Relaxed structures: VN on InAs(001)

The contact is strained to fit the semiconductor's face, in one or more orientations, and the learned potential PET-MAD chose the terminations. DFT then relaxed each cell, with the semiconductor's middle held.

A periodic cell with two interfaces (As36In32N63V63), relaxed in r2SCAN:
194
Lattice="8.6379 0 0 0 8.6379 0 -4.3057 -2.9437 41.8089" pbc="T T T"
In 2.159 2.159 0.764
In 6.478 2.159 0.764
In 2.159 6.478 0.764
In 6.478 6.478 0.764
As 2.159 0 2.291
As 6.478 0 2.291
As 2.159 4.319 2.291
As 6.478 4.319 2.291
In 0 0 3.818
In 4.319 0 3.818
In 0 4.319 3.818
In 4.319 4.319 3.818
As 0 2.159 5.344
As 4.319 2.159 5.344
As 0 6.478 5.344
As 4.319 6.478 5.344
In 2.16 2.217 6.791
In 2.16 6.424 6.794
In 6.478 2.197 6.977
In 6.478 6.444 6.979
As 2.16 0.004 8.116
As 2.164 4.318 8.323
As 6.473 0.003 8.549
As 6.48 4.319 8.697
In 0.188 0.005 9.823
In 4.125 0.004 9.833
In 0.196 4.316 10.09
In 4.127 4.33 10.098
As 0.909 2.026 11.393
As 3.388 2.04 11.395
As 0.925 6.609 11.375
As 3.408 6.615 11.392
N -0.693 -0.038 13.712
N 5.025 -0.016 13.731
N -0.823 2.873 13.806
N -0.829 5.692 13.775
N 2.152 -0.042 13.948
N 5.066 2.866 13.885
N 5.059 5.698 13.879
V 0.573 1.493 13.986
V 3.668 1.529 13.982
N 2.115 5.687 14.028
V 0.594 7.05 13.951
V 3.727 7.088 13.981
V 6.511 7.266 14.039
V 6.505 1.315 14.057
N 2.115 2.845 14.075
V 0.594 4.292 14.131
V 6.391 4.293 14.07
V 3.551 4.236 14.169
V 2.165 -0.074 15.784
V 4.975 -0.12 15.793
V -0.72 -0.005 15.806
V -0.645 5.697 15.848
V -0.647 2.836 15.871
N 3.605 1.319 16.029
N 6.459 1.385 15.976
V 4.991 2.802 15.987
N 3.571 4.305 15.998
N 6.468 4.268 15.972
V 2.006 5.789 16
V 5.027 5.825 15.969
N 3.529 7.141 16.043
N 0.673 7.226 16.03
N 6.51 7.165 15.965
N 0.735 1.357 16.069
V 2.205 2.759 16.114
N 0.752 4.236 16.098
V 3.592 4.143 17.896
N 5.007 -0.017 17.984
V 3.524 1.463 18.013
N -0.72 2.828 18.033
N -0.793 5.749 17.975
N 5.038 5.668 18.016
N -0.75 -0.066 18.074
N 5.07 2.838 18.092
N 2.196 5.694 18.052
V 0.694 7.05 18.116
N 2.137 -0.058 18.161
V 0.676 1.341 18.224
V 6.477 1.361 18.23
N 2.09 2.85 18.186
V 0.661 4.38 18.237
V 3.638 7.147 18.2
V 6.389 7.204 18.213
V 6.572 4.287 18.251
V 5.059 -0.221 19.992
N 3.625 4.359 20.028
V -0.708 5.597 20.027
V 5.072 5.852 20.031
N 3.619 1.285 20.108
N 6.424 1.396 20.135
V -0.754 2.922 20.071
V 2.14 5.707 20.096
N 0.684 7.138 20.127
V -0.669 0.011 20.166
N 0.741 1.496 20.188
V 4.84 2.842 20.248
N 0.769 4.217 20.222
N 6.397 4.262 20.228
N -2.057 7.151 20.22
N 3.546 7.159 20.226
V 2.075 -0.019 20.251
V 2.354 2.845 20.312
V -2.1 1.374 22.04
V 0.776 -1.413 22.137
V 0.767 1.308 22.125
V 3.509 1.38 22.112
V 3.526 4.204 22.055
N 5.018 5.643 22.122
N -0.722 5.739 22.145
N 5.044 -0.041 22.196
N -0.728 2.793 22.222
N 5.021 2.789 22.245
N 2.152 5.706 22.157
V -2.26 -1.53 22.346
N -0.732 -0.067 22.258
N 2.194 -0.072 22.323
N 2.13 2.812 22.33
V -2.114 4.269 22.344
V 0.637 4.28 22.27
V 3.679 -1.537 22.354
N 3.616 4.353 24.226
V -0.669 5.534 24.227
V 4.976 5.903 24.182
N 0.716 -1.593 24.251
N -2.053 -1.506 24.26
N 3.474 -1.442 24.312
V 5.03 -0.159 24.291
N 3.578 1.297 24.318
N -2.162 1.382 24.275
N 0.724 1.48 24.314
V 4.867 2.847 24.332
V -0.726 2.95 24.313
N 0.82 4.218 24.284
N -2.278 4.291 24.252
V -0.565 -0.069 24.352
V 2.018 -0.077 24.518
V 2.291 2.856 24.485
V 2.17 5.66 24.509
V -2.162 -1.491 26.112
V -2.153 4.268 26.106
V -2.159 1.362 26.155
V 0.809 1.381 26.233
V 3.48 1.39 26.241
N -0.733 5.691 26.244
N 5.049 5.716 26.215
V 0.648 -1.365 26.315
V 3.727 -1.412 26.329
V 3.64 4.143 26.296
V 0.62 4.168 26.33
N -0.749 0.001 26.417
N 5.07 -0.001 26.388
N -0.77 2.773 26.39
N 5.061 2.762 26.376
N 2.157 5.701 26.378
N 2.181 -0.086 26.577
N 2.124 2.838 26.573
As 0.145 -1.693 28.907
As 4.218 -1.714 28.911
As 4.199 4.445 28.891
As 0.134 4.464 28.91
In -2.134 -1.009 30.219
In -2.158 3.76 30.207
In 2.176 -1.005 30.471
In 2.176 3.76 30.471
As -2.146 1.377 31.542
As 2.174 1.377 31.692
As -2.147 5.69 32.018
As 2.175 5.696 32.224
In -0.025 1.376 33.232
In 4.372 1.377 33.233
In -0.04 5.694 33.57
In 4.387 5.694 33.573
As -0.001 -0.7 34.932
As 4.346 -0.699 34.933
As 0 3.45 34.932
As 4.346 3.451 34.934
In -2.146 -0.784 36.464
In 2.173 -0.784 36.464
In -2.146 3.535 36.464
In 2.173 3.535 36.464
As -2.146 1.375 37.991
As 2.173 1.375 37.991
As -2.146 5.694 37.991
As 2.173 5.694 37.991
In 0.013 1.375 39.518
In 4.332 1.375 39.518
In 0.013 5.694 39.518
In 4.332 5.694 39.518
As 0.013 -0.784 41.045
As 4.332 -0.784 41.045
As 0.013 3.535 41.045
As 4.332 3.535 41.045
